Relaxed structures from a DFT study of Nb on C's site in C (Fd-3m)

They can include metastable forms, forms that only their symmetry keeps from distorting, and reference structures, such as a clean host or a free molecule. Many lattices were held, and may come from another functional. Learned potentials proposed many of the starting structures, and made any amorphous part.

A supercell with the defect (215 C and 1 Nb atoms, charge +1), relaxed in r2SCAN:
216
Lattice="0 0 10.6793 0 -10.6793 0 10.6793 0 0" pbc="T T T"
C 2.058 -4.728 0.137
C 0.437 -10.243 0.441
C 4.005 -10.235 0.444
C 7.563 -10.233 0.445
C 2.215 -8.476 0.443
C 9.335 -8.462 0.443
C 0.431 -6.68 0.44
C 4.036 -6.706 0.413
C 7.565 -6.675 0.444
C 5.806 -4.885 0.443
C 9.337 -4.894 0.435
C 0.41 -3.08 0.414
C 4.01 -3.101 0.44
C 7.573 -3.107 0.441
C 2.224 -1.328 0.435
C 5.792 -1.326 0.443
C 9.336 -1.327 0.439
C 5.787 -8.457 0.453
C 3.113 -9.355 1.337
C 10.207 -9.374 1.334
C 6.676 -9.346 1.337
C 1.274 -7.652 1.342
C 4.895 -7.564 1.345
C 8.45 -7.57 1.334
C 6.685 -5.783 1.337
C 10.221 -5.795 1.325
C 1.283 -3.953 1.282
C 8.458 -4.003 1.331
C 4.982 -3.944 1.342
C 3.125 -2.211 1.325
C 6.704 -2.197 1.334
C 10.221 -2.212 1.326
C 1.333 -0.448 1.331
C 4.9 -0.441 1.334
C 8.452 -0.442 1.334
Nb 2.816 -5.486 1.634
C 2.223 -10.245 2.227
C 5.79 -10.236 2.228
C 9.333 -10.249 2.224
C 0.394 -8.514 2.225
C 4.007 -8.476 2.235
C 7.566 -8.46 2.228
C 5.806 -6.677 2.235
C 9.337 -6.685 2.226
C 0.42 -4.91 2.21
C 7.575 -4.893 2.227
C 2.24 -3.09 2.21
C 5.844 -3.063 2.225
C 9.346 -3.113 2.219
C 0.444 -1.337 2.219
C 4.015 -1.328 2.226
C 7.579 -1.324 2.224
C 2.058 -6.982 2.392
C 4.312 -4.727 2.392
C 1.324 -9.375 3.126
C 4.9 -9.354 3.121
C 8.451 -9.352 3.118
C 6.684 -7.57 3.121
C 10.213 -7.588 3.119
C 8.458 -5.788 3.117
C 6.705 -3.994 3.126
C 10.234 -4.006 3.113
C 1.336 -2.225 3.113
C 4.918 -2.203 3.119
C 8.463 -2.222 3.115
C 10.231 -0.454 3.115
C 3.119 -0.448 3.117
C 6.683 -0.441 3.118
C 3.108 -7.652 3.176
C 1.283 -5.837 3.167
C 4.982 -5.777 3.176
C 3.168 -3.953 3.167
C 0.44 -10.251 4.01
C 4.009 -10.243 4.013
C 7.566 -10.236 4.008
C 5.788 -8.458 4.008
C 9.335 -8.467 4.011
C 0.41 -6.705 4.039
C 4.01 -6.68 4.019
C 7.573 -6.679 4.013
C 2.24 -4.91 4.029
C 9.346 -4.901 4.006
C 0.451 -3.12 3.999
C 4.035 -3.08 4.039
C 7.581 -3.11 4.01
C 2.231 -1.337 4.006
C 5.797 -1.325 4.011
C 9.348 -1.339 4.004
C 2.225 -8.514 4.056
C 5.844 -4.895 4.056
C 3.115 -9.374 4.922
C 10.231 -9.354 4.898
C 6.676 -9.346 4.9
C 1.331 -7.588 4.916
C 4.901 -7.571 4.903
C 8.453 -7.572 4.901
C 3.125 -5.795 4.908
C 6.704 -5.785 4.922
C 10.221 -5.794 4.908
C 1.336 -4.006 4.895
C 4.918 -4.001 4.916
C 8.463 -4.004 4.898
C 3.124 -2.212 4.908
C 6.684 -2.222 4.898
C 10.237 -2.228 4.892
C 1.334 -0.454 4.898
C 4.902 -0.443 4.901
C 8.456 -0.447 4.896
C 2.226 -10.249 5.796
C 5.787 -10.233 5.789
C 9.343 -10.238 5.786
C 0.439 -8.467 5.794
C 4.007 -8.462 5.794
C 7.563 -8.457 5.789
C 2.224 -6.685 5.792
C 5.792 -6.676 5.794
C 9.336 -6.681 5.793
C 0.444 -4.901 5.783
C 4.015 -4.894 5.792
C 7.579 -4.896 5.796
C 2.231 -3.114 5.783
C 5.797 -3.108 5.794
C 9.348 -3.115 5.781
C 0.446 -1.339 5.781
C 4.011 -1.327 5.793
C 7.568 -1.333 5.786
C 1.332 -9.353 6.678
C 4.897 -9.344 6.681
C 8.452 -9.346 6.677
C 3.116 -7.57 6.679
C 6.674 -7.567 6.681
C 10.228 -7.572 6.676
C 1.333 -5.788 6.671
C 4.9 -5.786 6.679
C 8.452 -5.786 6.677
C 3.119 -4.003 6.671
C 6.683 -4.002 6.678
C 10.231 -4.004 6.666
C 1.334 -2.222 6.666
C 4.902 -2.219 6.676
C 8.456 -2.224 6.673
C 3.116 -0.442 6.677
C 6.677 -0.443 6.677
C 10.233 -0.447 6.673
C 0.44 -3.11 7.548
C 0.442 -10.236 7.563
C 4.005 -10.233 7.566
C 7.563 -10.233 7.566
C 2.222 -8.46 7.563
C 5.784 -8.453 7.57
C 9.34 -8.457 7.566
C 0.437 -6.679 7.556
C 4.005 -6.675 7.564
C 7.563 -6.675 7.566
C 2.223 -4.893 7.554
C 5.79 -4.892 7.563
C 9.333 -4.896 7.55
C 4.009 -3.107 7.556
C 7.566 -3.112 7.563
C 2.226 -1.324 7.55
C 5.787 -1.33 7.566
C 9.343 -1.333 7.561
C 1.329 -7.57 8.445
C 3.113 -5.783 8.444
C 10.207 -5.785 8.425
C 1.324 -3.994 8.424
C 4.9 -3.999 8.445
C 8.451 -4.002 8.446
C 3.115 -2.197 8.425
C 10.231 -2.222 8.445
C 1.332 -0.441 8.446
C 3.113 -9.346 8.453
C 6.672 -9.342 8.457
C 10.229 -9.346 8.453
C 4.891 -7.561 8.459
C 8.448 -7.567 8.455
C 6.676 -5.782 8.453
C 6.676 -2.22 8.453
C 4.897 -0.438 8.455
C 8.452 -0.443 8.452
C 2.222 -10.236 9.339
C 5.784 -10.229 9.346
C 9.34 -10.233 9.342
C 0.441 -8.458 9.341
C 3.996 -8.457 9.342
C 7.559 -8.453 9.346
C 2.215 -6.677 9.323
C 5.787 -6.666 9.342
C 9.335 -6.676 9.337
C 0.394 -4.895 9.285
C 4.007 -4.885 9.323
C 7.566 -4.892 9.339
C 2.225 -3.063 9.285
C 5.788 -3.111 9.341
C 9.335 -3.108 9.332
C 0.439 -1.325 9.332
C 4.007 -1.326 9.337
C 7.563 -1.33 9.342
C 1.274 -5.777 10.147
C 3.107 -3.944 10.147
C 1.329 -9.354 10.229
C 4.891 -9.34 10.238
C 8.448 -9.344 10.232
C 3.105 -7.564 10.234
C 6.67 -7.561 10.238
C 10.226 -7.571 10.228
C 4.895 -5.774 10.234
C 8.45 -5.786 10.229
C 6.684 -3.999 10.229
C 10.213 -4 10.211
C 1.331 -2.203 10.211
C 4.901 -2.216 10.228
C 8.453 -2.219 10.227
C 3.116 -0.441 10.229
C 6.674 -0.438 10.232
C 10.228 -0.443 10.227
